Relaxed surfaces of Fe5Ni6Ga (Immm)

Miller indices refer to the conventional cell with roughly a = 3.6 Å, b = 7.1 Å, c = 10.8 Å. A slab's termination, or an adsorbate's site, needn't be the most stable one. Unless it was free, the lattice is the bulk crystal's, which may come from another functional.

A (123) slab (30 Fe, 6 Ga and 36 Ni atoms, net moment 111.6 μB), relaxed in r2SCAN:
72
Lattice="6.6925 0 0 -1.6671 9.8738 0 0 0 24.5419" pbc="T T F"
Ga 0.188 7.623 6.865
Fe 5.902 1.077 7.056
Fe 2.956 4.281 7.145
Fe 4.891 5.966 7.134
Fe 2.222 9.245 7.07
Fe 1.089 2.707 7.175
Ni 5.365 3.544 7.202
Ni 0.603 5.194 7.17
Ni 2.552 6.806 7.165
Ni 4.526 8.462 7.198
Ni 1.503 0.182 7.251
Ni 3.486 1.833 7.253
Ni -0.489 6.465 9.118
Ni 1.447 8.107 9.095
Ni 3.447 9.766 9.108
Ga 2.763 0.653 9.241
Ni 0.387 1.48 9.206
Fe 4.813 2.35 9.179
Ni 2.389 3.094 9.244
Fe 0.041 3.983 9.18
Ni 4.301 4.785 9.154
Fe 1.929 5.591 9.213
Fe 3.795 7.237 9.198
Fe -0.94 8.865 9.224
Ni 4.134 1.034 11.227
Fe 5.765 5.122 11.159
Fe 0.981 6.759 11.172
Ni 5.271 7.568 11.222
Fe 2.887 8.409 11.22
Ni 0.503 9.23 11.235
Fe 6.462 0.164 11.282
Fe 1.707 1.809 11.331
Ni 6.119 2.65 11.252
Ga 3.74 3.484 11.273
Ni 1.376 4.267 11.282
Ni 3.334 5.909 11.26
Fe 0.063 7.887 13.211
Ni 1.267 0.466 13.307
Fe 5.575 1.287 13.322
Ni 3.191 2.128 13.32
Ni 5.128 3.787 13.282
Ni 0.394 5.429 13.26
Ga 4.722 6.212 13.269
Ni 2.343 7.045 13.29
Ni 4.328 8.662 13.315
Fe 2 9.532 13.259
Fe 0.788 2.937 13.37
Fe 2.697 4.574 13.383
Fe 2.709 0.83 15.318
Fe 4.667 2.459 15.343
Fe -0.159 4.105 15.329
Ni -0.619 6.602 15.298
Ni 1.382 8.216 15.336
Ga -0.993 9.043 15.301
Ni 0.322 1.589 15.447
Ni 2.259 3.231 15.424
Ni 4.161 4.911 15.388
Fe 1.728 5.712 15.362
Fe 3.649 7.346 15.363
Ni 3.348 9.804 15.434
Ni 3.936 1.234 17.344
Ni 3.097 6.152 17.34
Ni 4.976 7.863 17.289
Ni 0.267 9.514 17.291
Ni 5.91 2.889 17.377
Fe 3.571 3.729 17.407
Ni 1.166 4.502 17.372
Fe 5.506 5.415 17.397
Fe 0.68 6.989 17.366
Fe 6.24 0.451 17.472
Fe 2.56 8.619 17.486
Ga 1.581 2.072 17.677

A (001) slab (10 Fe, 2 Ga and 12 Ni atoms, net moment 37.1 μB), relaxed in r2SCAN with the first 8 atoms held:
24
Lattice="3.6045 0 0 0 6.9498 0 0 0 23.2553" pbc="T T F"
Ga 1.802 0 10.757
Ni 0 1.684 10.757
Fe 1.802 3.475 10.757
Ni 0 5.266 10.757
Fe 0 3.475 12.498
Ni 1.802 1.714 12.58
Ni 1.802 5.236 12.58
Fe 0 0 12.666
Fe 1.802 0 6.947
Fe 1.802 3.475 7.178
Ni 0 1.724 7.25
Ni 0 5.226 7.25
Fe 0 0 8.883
Ni 1.802 1.697 8.932
Ni 1.802 5.253 8.932
Fe 0 3.475 8.978
Fe 1.802 3.475 14.3
Ni 0 1.773 14.353
Ni 0 5.177 14.353
Fe 1.802 0 14.451
Fe 0 0 16.105
Ni 1.802 1.824 16.087
Ni 1.802 5.126 16.087
Ga 0 3.475 16.304

A (100) slab (30 Fe, 6 Ga and 36 Ni atoms, net moment 112.5 μB), relaxed in r2SCAN:
72
Lattice="6.9498 0 0 0 10.8565 0 0 0 23.1513" pbc="T T F"
Ga 3.475 0 6.918
Fe 0 3.495 7.033
Fe 3.475 3.833 6.996
Fe 3.475 7.024 6.996
Fe 0 7.361 7.033
Fe 0 0 7.134
Ni 1.606 5.428 7.144
Ni 5.344 5.428 7.144
Ni 1.84 1.85 7.161
Ni 5.11 1.85 7.161
Ni 1.84 9.007 7.161
Ni 5.11 9.007 7.161
Fe 0 1.76 8.833
Fe 0 9.097 8.833
Ni 1.806 0 8.873
Ni 5.144 0 8.873
Fe 3.475 1.897 8.884
Ni 1.735 3.609 8.868
Ni 5.215 3.609 8.868
Ga 0 5.428 8.896
Fe 3.475 5.428 8.869
Ni 1.735 7.248 8.868
Ni 5.215 7.248 8.868
Fe 3.475 8.96 8.884
Fe 0 0 10.666
Ga 3.475 0 10.682
Ni 1.763 1.825 10.674
Ni 5.187 1.825 10.674
Fe 0 3.509 10.664
Fe 3.475 3.702 10.694
Ni 1.679 5.428 10.671
Ni 5.271 5.428 10.671
Fe 3.475 7.155 10.694
Fe 0 7.347 10.664
Ni 1.763 9.032 10.674
Ni 5.187 9.032 10.674
Ni 1.796 0 12.481
Ni 5.154 0 12.481
Fe 0 1.727 12.458
Fe 3.475 1.919 12.487
Ni 1.712 3.604 12.477
Ni 5.238 3.604 12.477
Ga 0 5.428 12.469
Fe 3.475 5.428 12.485
Ni 1.712 7.253 12.477
Ni 5.238 7.253 12.477
Fe 3.475 8.938 12.487
Fe 0 9.13 12.458
Fe 0 0 14.283
Ga 3.475 0 14.255
Ni 1.74 1.82 14.283
Ni 5.21 1.82 14.283
Fe 0 3.531 14.268
Fe 3.475 3.669 14.318
Ni 1.669 5.428 14.278
Ni 5.281 5.428 14.278
Fe 3.475 7.188 14.318
Fe 0 7.325 14.268
Ni 1.74 9.037 14.283
Ni 5.21 9.037 14.283
Ni 1.869 0 16.007
Ni 5.08 0 16.007
Ni 1.635 3.579 15.991
Ni 5.315 3.579 15.991
Fe 3.475 5.428 16.017
Ni 1.635 7.278 15.991
Ni 5.315 7.278 15.991
Fe 3.475 1.933 16.118
Fe 3.475 8.924 16.118
Fe 0 1.595 16.156
Ga 0 5.428 16.234
Fe 0 9.261 16.156

A (011) slab (20 Fe, 4 Ga and 24 Ni atoms, net moment 74.1 μB), relaxed in r2SCAN:
48
Lattice="6.6925 0 0 -1.9414 6.9428 0 0 0 25.8465" pbc="T T F"
Ga 3.813 2.953 7.151
Ni 1.55 2.294 7.743
Ni 0.729 5.835 7.699
Fe 5.895 1.653 8.108
Fe 4.995 5.118 8.099
Ni 3.541 0.98 8.525
Ni 2.568 4.483 8.52
Fe 1.188 0.302 9.031
Fe 0.223 3.834 9.024
Ni 3.559 6.602 9.404
Ni 4.556 3.149 9.501
Fe 1.181 5.948 10.043
Fe 2.133 2.468 10.053
Ni -0.247 1.8 10.465
Ni -1.226 5.271 10.489
Fe 4.047 1.117 10.925
Fe 3.064 4.613 10.921
Ni 1.683 0.469 11.511
Ni 0.705 3.942 11.506
Fe 4.983 3.263 11.9
Fe 3.994 6.733 11.859
Ni 2.688 2.623 12.468
Ni 1.706 6.092 12.47
Ga 0.318 1.946 12.914
Ga -0.671 5.441 12.932
Ni 4.633 1.295 13.376
Ni 3.652 4.764 13.379
Fe 1.357 4.124 13.947
Fe 2.346 0.654 13.988
Ni 5.635 3.445 14.341
Ni 4.657 6.918 14.336
Fe 3.276 2.774 14.925
Fe 2.292 6.27 14.922
Ni 0.873 2.116 15.358
Ni -0.106 5.587 15.382
Fe 5.159 1.439 15.804
Fe 4.207 4.919 15.794
Ni 1.784 4.238 16.345
Ni 2.781 0.785 16.442
Fe 0.401 0.142 16.816
Fe -0.576 3.553 16.822
Ni 3.772 2.904 17.327
Ni 2.799 6.407 17.322
Fe 1.345 2.269 17.747
Fe 0.445 5.734 17.738
Ni 5.611 1.552 18.148
Ni 4.79 5.093 18.103
Ga 2.527 4.434 18.696
